Relaxed structures: Ta6GaSb

One point defect at a time was put into Ta6GaSb: Ga vacancy; Ta vacancy; Sb-on-Ta antisite. The perfect cell has 32 atoms. Its lattice was held, and the atoms relaxed.

A neutral Ga vacancy in Ta6GaSb (Pm-3), 32-atom cell, relaxed in r2SCAN:
{"group": "Im-3", "cell": {"a": 10.445}, "sites": [["Ga", "6b", 0, 0, 0.5], ["Sb", "8c", 0.25, 0.25, 0.25], ["Ta", "24g", 0, 0.2502, 0.3756], ["Ta", "24g", 0, 0.2508, 0.125]]}

A neutral Ga vacancy in Ta6GaSb (Pm-3), 32-atom cell, relaxed in PBEsol:
{"group": "Im-3", "cell": {"a": 10.383}, "sites": [["Ga", "6b", 0, 0, 0.5], ["Sb", "8c", 0.25, 0.25, 0.25], ["Ta", "24g", 0, 0.2496, 0.1251], ["Ta", "24g", 0, 0.2507, 0.3755]]}

A neutral Ta vacancy in Ta6GaSb (Pm-3), 32-atom cell, relaxed in r2SCAN:
{"group": "Imm2", "cell": {"a": 10.445, "b": 10.445, "c": 10.445}, "sites": [["Ga", "4d", 0, 0.2456, 0.5006], ["Ga", "4d", 0, 0.2516, 0.0005], ["Sb", "4c", 0.248, 0.5, 0.7499], ["Sb", "4c", 0.2485, 0.5, 0.2531], ["Ta", "2a", 0, 0, 0.1233], ["Ta", "2a", 0, 0, 0.3766], ["Ta", "2a", 0, 0, 0.6256], ["Ta", "2a", 0, 0, 0.8752], ["Ta", "2b", 0, 0.5, 0.1337], ["Ta", "2b", 0, 0.5, 0.6058], ["Ta", "2b", 0, 0.5, 0.8752], ["Ta", "8e", 0.1235, 0.2513, 0.7489], ["Ta", "8e", 0.1255, 0.246, 0.2484], ["Ta", "8e", 0.2453, 0.1273, 0.0032], ["Ta", "8e", 0.2495, 0.3748, 0.9997]]}

A neutral Ta vacancy in Ta6GaSb (Pm-3), 32-atom cell, relaxed in PBEsol:
{"group": "Imm2", "cell": {"a": 10.383, "b": 10.383, "c": 10.383}, "sites": [["Ga", "4d", 0, 0.2463, 0.5005], ["Ga", "4d", 0, 0.2519, 0.0003], ["Sb", "4c", 0.2475, 0.5, 0.2533], ["Sb", "4c", 0.2479, 0.5, 0.7502], ["Ta", "2a", 0, 0, 0.1232], ["Ta", "2a", 0, 0, 0.377], ["Ta", "2a", 0, 0, 0.6256], ["Ta", "2a", 0, 0, 0.8749], ["Ta", "2b", 0, 0.5, 0.1327], ["Ta", "2b", 0, 0.5, 0.6059], ["Ta", "2b", 0, 0.5, 0.8749], ["Ta", "8e", 0.1238, 0.251, 0.749], ["Ta", "8e", 0.1253, 0.2462, 0.2483], ["Ta", "8e", 0.2453, 0.1269, 0.0032], ["Ta", "8e", 0.2498, 0.3748, 0.9999]]}

A neutral Sb-on-Ta antisite in Ta6GaSb (Pm-3), 32-atom cell, relaxed in r2SCAN:
{"group": "Imm2", "cell": {"a": 10.445, "b": 10.445, "c": 10.445}, "sites": [["Ga", "4d", 0, 0.251, 0.999], ["Ga", "4d", 0, 0.2637, 0.5058], ["Sb", "2a", 0, 0, 0.3797], ["Sb", "4c", 0.2388, 0.5, 0.7453], ["Sb", "4c", 0.249, 0.5, 0.2506], ["Ta", "2a", 0, 0, 0.1214], ["Ta", "2a", 0, 0, 0.6312], ["Ta", "2a", 0, 0, 0.8777], ["Ta", "2b", 0, 0.5, 0.1233], ["Ta", "2b", 0, 0.5, 0.375], ["Ta", "2b", 0, 0.5, 0.6241], ["Ta", "2b", 0, 0.5, 0.8774], ["Ta", "8e", 0.1244, 0.2484, 0.7486], ["Ta", "8e", 0.1254, 0.2514, 0.248], ["Ta", "8e", 0.2465, 0.3736, 0.0012], ["Ta", "8e", 0.2493, 0.1259, 0.9995]]}

A neutral Sb-on-Ta antisite in Ta6GaSb (Pm-3), 32-atom cell, relaxed in PBEsol:
{"group": "Imm2", "cell": {"a": 10.383, "b": 10.383, "c": 10.383}, "sites": [["Ga", "4d", 0, 0.2369, 0.5055], ["Ga", "4d", 0, 0.249, 0.9991], ["Sb", "2b", 0, 0.5, 0.3797], ["Sb", "4c", 0.2393, 0, 0.7453], ["Sb", "4c", 0.249, 0, 0.2506], ["Ta", "2a", 0, 0, 0.1233], ["Ta", "2a", 0, 0, 0.3751], ["Ta", "2a", 0, 0, 0.6239], ["Ta", "2a", 0, 0, 0.8774], ["Ta", "2b", 0, 0.5, 0.1214], ["Ta", "2b", 0, 0.5, 0.6314], ["Ta", "2b", 0, 0.5, 0.8778], ["Ta", "8e", 0.1243, 0.2515, 0.7485], ["Ta", "8e", 0.1254, 0.2488, 0.2481], ["Ta", "8e", 0.2468, 0.1263, 0.001], ["Ta", "8e", 0.2493, 0.3741, 0.9996]]}
